Relaxed surfaces of Zr3NiAl2N (Fd-3m)

Miller indices refer to the conventional cell with roughly a = 11.9 Å. A slab's termination, or an adsorbate's site, needn't be the most stable one. Unless it was free, the lattice is the bulk crystal's, which may come from another functional.

A (111) slab (16 Al, 8 N, 8 Ni and 24 Zr atoms), relaxed in PBEsol with the first 21 atoms held:
56
Lattice="8.4441 0 0 -4.2221 7.3128 0 0 0 27.1982" pbc="T T F"
Ni 0 0 11.394
Ni 4.222 0 11.394
Ni -2.111 3.656 11.394
N 2.111 3.656 11.394
Al 6.333 1.219 12.175
Zr 0.508 2.731 12.671
Zr 3.714 2.731 12.671
Zr 2.111 5.507 12.671
Al 2.111 0.33 12.804
Al -0.769 5.319 12.804
Al 4.992 5.319 12.804
Zr 4.73 0.293 14.395
Zr 7.936 0.293 14.395
Zr 6.333 3.069 14.395
N 0 2.438 14.841
N 4.222 2.438 14.841
Ni -2.111 6.094 14.841
N 2.111 6.094 14.841
Zr 2.111 1.806 15.288
Zr 0.508 4.582 15.288
Zr 3.714 4.582 15.288
Zr 0.546 2.753 7.589
Zr 3.676 2.753 7.589
Zr 2.111 5.463 7.589
N 2.111 1.219 7.893
N 0 4.875 7.893
N 4.222 4.875 7.893
Ni 6.333 1.219 8.044
Zr -2.111 4.253 8.395
Zr -3.706 7.015 8.395
Zr -0.517 7.015 8.395
Al -0.754 2.002 9.974
Al 4.976 2.002 9.974
Al 2.111 6.965 9.974
Zr 2.111 1.79 10.146
Zr 0.495 4.59 10.146
Zr 3.727 4.59 10.146
Al -2.111 6.094 10.579
Al -2.111 4.537 16.871
Al -3.46 6.873 16.871
Al -0.762 6.873 16.871
Zr -0.535 2.129 17.019
Zr 4.757 2.129 17.019
Zr 2.111 6.712 17.019
Al 2.111 3.656 17.487
Ni 2.111 1.195 18.257
Ni -0.02 4.887 18.257
Ni 4.243 4.887 18.257
N 6.333 1.219 18.393
Al -2.111 6.094 19.103
Zr 4.679 0.264 19.467
Zr 7.987 0.264 19.467
Zr 6.333 3.128 19.467
Al 0.749 2.87 19.638
Al 3.473 2.87 19.638
Al 2.111 5.229 19.638

A (110) slab (24 Al, 12 N, 12 Ni and 36 Zr atoms), relaxed in PBEsol with the first 28 atoms held:
84
Lattice="8.4441 0 0 0 11.9418 0 0 0 26.3247" pbc="T T F"
Ni 0 0 11.722
Ni 4.222 0 11.722
Zr 6.333 2.212 11.722
Al 0.769 2.441 11.722
Al 3.453 2.441 11.722
Zr 2.111 5.197 11.722
N 0 5.971 11.722
N 4.222 5.971 11.722
Zr 6.333 6.745 11.722
Al 4.992 9.5 11.722
Al 7.675 9.5 11.722
Zr 2.111 9.73 11.722
Al 2.111 0.544 13.064
Al 6.333 11.398 13.064
Zr 4.73 4.478 13.325
Zr 7.936 4.478 13.325
Zr 0.508 7.464 13.325
Zr 3.714 7.464 13.325
Ni 2.111 2.985 13.833
N 6.333 2.985 13.833
N 2.111 8.956 13.833
Ni 6.333 8.956 13.833
Zr 4.73 1.493 14.341
Zr 7.936 1.493 14.341
Zr 0.508 10.449 14.341
Zr 3.714 10.449 14.341
Al 2.111 5.427 14.603
Al 6.333 6.515 14.603
Zr 2.111 0.707 7.479
Al 0.779 3.587 7.53
Al 3.443 3.587 7.53
Al 5.001 8.355 7.53
Al 7.665 8.355 7.53
Zr 6.333 11.235 7.479
N 0 0 7.639
N 4.222 0 7.639
Zr 6.333 3.9 7.603
Zr 2.111 8.042 7.603
Ni 0 5.971 7.876
Ni 4.222 5.971 7.876
Al 2.111 5.405 8.848
Al 6.333 6.536 8.848
Zr 4.739 1.521 9.035
Zr 7.927 1.521 9.035
Zr 0.517 10.421 9.035
Zr 3.705 10.421 9.035
Ni 2.111 2.979 9.649
N 6.333 3.017 9.592
N 2.111 8.925 9.592
Ni 6.333 8.963 9.649
Zr 4.729 4.474 10.138
Zr 7.938 4.474 10.138
Zr 0.506 7.467 10.138
Zr 3.716 7.467 10.138
Al 2.111 0.531 10.348
Al 6.333 11.411 10.348
N 0 0 15.95
N 4.222 0 15.95
Al 0.752 3.527 15.904
Al 3.47 3.527 15.904
Zr 6.333 3.816 15.949
Zr 2.111 8.125 15.949
Al 4.975 8.415 15.904
Al 7.692 8.415 15.904
Zr 2.111 0.765 15.967
Ni 0 5.971 15.961
Ni 4.222 5.971 15.961
Zr 6.333 11.177 15.967
Al 2.111 5.497 17.348
Al 6.333 6.445 17.348
Zr 4.813 1.489 17.545
Zr 7.853 1.489 17.545
Zr 0.591 10.453 17.545
Zr 3.631 10.453 17.545
Ni 2.111 3.053 17.89
Ni 6.333 8.889 17.89
N 6.333 3.048 18.197
N 2.111 8.894 18.197
Zr 4.572 4.345 18.401
Zr 8.094 4.345 18.401
Zr 0.35 7.597 18.401
Zr 3.872 7.597 18.401
Al 2.111 0.885 18.776
Al 6.333 11.057 18.776

A (100) slab (16 Al, 8 N, 8 Ni and 24 Zr atoms), relaxed in PBEsol with the first 21 atoms held:
56
Lattice="8.4441 0 0 0 8.4441 0 0 0 26.223" pbc="T T F"
Zr 2.111 4.222 11.204
Al 4.992 4.222 11.434
Al 7.675 4.222 11.434
N 2.111 2.111 11.978
Ni 6.333 2.111 11.978
N 2.111 6.333 11.978
Ni 6.333 6.333 11.978
Al 4.992 0 12.522
Al 7.675 0 12.522
Zr 2.111 0 12.752
Zr 0.508 2.619 13.471
Zr 3.714 2.619 13.471
Zr 0.508 5.825 13.471
Zr 3.714 5.825 13.471
Zr 6.333 4.222 14.19
Al 6.333 1.342 14.42
Al 6.333 7.103 14.42
Ni 0 0 14.964
Ni 4.222 0 14.964
N 0 4.222 14.964
N 4.222 4.222 14.964
Zr 4.719 1.551 7.581
Zr 7.947 1.551 7.581
Zr 4.719 6.893 7.581
Zr 7.947 6.893 7.581
Zr 2.111 0 8.35
Al 2.111 2.922 8.352
Al 2.111 5.522 8.352
N 4.271 0 9.009
N 8.396 0 9.009
Ni 0.07 4.222 9.083
Ni 4.152 4.222 9.083
Al 6.333 2.875 9.499
Al 6.333 5.569 9.499
Zr 6.333 0 9.805
Zr 0.505 1.607 10.469
Zr 3.717 1.607 10.469
Zr 0.505 6.837 10.469
Zr 3.717 6.837 10.469
Al 2.111 1.308 15.425
Al 2.111 7.136 15.425
Zr 2.111 4.222 15.69
Zr 4.682 2.586 16.52
Zr 7.984 2.586 16.52
Zr 4.682 5.858 16.52
Zr 7.984 5.858 16.52
Zr 6.333 0 17.205
Al 0.79 0 17.43
Al 3.432 0 17.43
Ni 2.111 2.22 17.643
Ni 2.111 6.224 17.643
N 6.333 2.185 17.779
N 6.333 6.259 17.779
Al 0.854 4.222 18.444
Al 3.368 4.222 18.444
Zr 6.333 4.222 18.517

A (211) slab (40 Al, 20 N, 20 Ni and 60 Zr atoms), relaxed in PBEsol with the first 52 atoms held:
140
Lattice="8.4441 0 0 0 20.6838 0 0 0 27.1881" pbc="T T F"
Zr 4.73 9.895 11.45
Zr 7.936 9.895 11.45
Zr 4.73 15.066 11.45
Zr 7.936 15.066 11.45
Al 2.111 8.304 11.487
Al 4.992 1.41 11.601
Al 7.675 1.41 11.601
Zr 2.111 1.277 11.788
Zr 2.111 16.79 11.788
N 2.111 3.447 12.375
Ni 6.333 3.447 12.375
Al 6.333 7.676 12.375
Ni 2.111 13.789 12.375
N 6.333 13.789 12.375
Al 6.333 19.903 12.375
Zr 2.111 5.618 12.962
Zr 2.111 10.789 12.962
Al 4.992 5.485 13.15
Al 7.675 5.485 13.15
Zr 4.73 12.512 13.301
Zr 7.936 12.512 13.301
Zr 4.73 17.683 13.301
Zr 7.936 17.683 13.301
Al 2.111 19.274 13.264
Ni 0 0 13.594
Ni 4.222 0 13.594
N 0 10.342 13.594
N 4.222 10.342 13.594
Al 6.333 1.41 13.924
Zr 0.508 3.001 13.888
Zr 3.714 3.001 13.888
Zr 0.508 8.171 13.888
Zr 3.714 8.171 13.888
Al 0.769 15.199 14.038
Al 3.453 15.199 14.038
Zr 6.333 9.895 14.226
Zr 6.333 15.066 14.226
Al 2.111 0.781 14.813
N 2.111 6.895 14.813
Ni 6.333 6.895 14.813
Al 2.111 13.008 14.813
Ni 2.111 17.237 14.813
N 6.333 17.237 14.813
Zr 6.333 3.894 15.4
Zr 6.333 19.407 15.4
Al 0.769 19.274 15.587
Al 3.453 19.274 15.587
Zr 0.508 5.618 15.738
Zr 3.714 5.618 15.738
Zr 0.508 10.789 15.738
Zr 3.714 10.789 15.738
Al 6.333 12.38 15.701
Al 6.333 13.054 7.674
Ni 2.111 6.535 7.82
N 6.333 6.538 7.932
Zr 2.111 3.749 8.203
Zr 2.111 19.346 8.215
Zr 4.597 5.611 8.41
Zr 8.069 5.611 8.41
Al 2.111 12.471 8.35
Al 5.019 19.411 8.359
Al 7.647 19.411 8.359
Zr 4.675 10.904 8.53
Zr 7.991 10.904 8.53
N 4.248 3.409 8.665
N 8.418 3.409 8.665
Zr 0.527 1.286 9.046
Zr 3.695 1.286 9.046
Ni 4.297 13.746 8.959
Ni 8.369 13.746 8.959
Al 6.333 15.223 9.005
Zr 0.506 16.816 9.018
Zr 3.716 16.816 9.018
Al 0.777 8.314 9.137
Al 3.445 8.314 9.137
Zr 6.333 8.133 9.307
Zr 6.333 2.96 9.371
N 6.333 10.327 9.846
N 2.111 0 9.947
Ni 6.333 0.078 9.936
Ni 2.111 10.347 9.958
Al 2.111 14.589 9.951
Al 2.111 6.067 10.072
Zr 6.333 12.478 10.559
Zr 6.333 17.669 10.556
Al 6.333 5.451 10.802
Al 0.787 12.355 10.753
Al 3.435 12.355 10.753
Zr 0.481 3.889 10.905
Zr 3.742 3.889 10.905
Zr 0.513 19.421 10.899
Zr 3.71 19.421 10.899
Ni 4.243 6.885 11.142
Ni 8.423 6.885 11.142
N 0.027 17.237 11.127
N 4.195 17.237 11.127
Ni 4.223 13.8 16.017
Ni 8.443 13.8 16.017
N 4.235 3.451 16.084
N 8.431 3.451 16.084
Zr 4.736 1.261 16.337
Zr 7.93 1.261 16.337
Zr 4.707 16.761 16.283
Zr 7.959 16.761 16.283
Al 5.011 8.339 16.436
Al 7.655 8.339 16.436
Al 2.111 15.212 16.402
Zr 2.111 8.198 16.65
Zr 2.111 2.999 16.659
Al 6.333 6.111 17.221
Ni 6.333 10.357 17.248
Al 6.333 14.585 17.244
Ni 2.111 20.596 17.225
N 6.333 20.639 17.27
N 2.111 10.374 17.353
Zr 2.111 12.567 17.71
Zr 2.111 17.688 17.8
Al 4.957 12.371 18.019
Al 7.709 12.371 18.019
Zr 4.737 19.349 18.137
Zr 7.929 19.349 18.137
Al 2.111 5.486 18.238
Ni 0.07 6.959 18.222
Ni 4.152 6.959 18.222
Zr 4.723 3.891 18.271
Zr 7.943 3.891 18.271
N 0.056 17.238 18.507
N 4.166 17.238 18.507
Zr 0.45 9.799 18.662
Zr 3.772 9.799 18.662
Zr 0.476 15.124 18.71
Zr 3.746 15.124 18.71
Al 6.333 8.228 18.832
Al 0.809 1.177 18.893
Al 3.413 1.177 18.893
Zr 6.333 16.94 18.919
Zr 6.333 1.321 19.032
Ni 2.111 3.207 19.13
N 6.333 3.321 19.398
Al 2.111 7.687 19.534
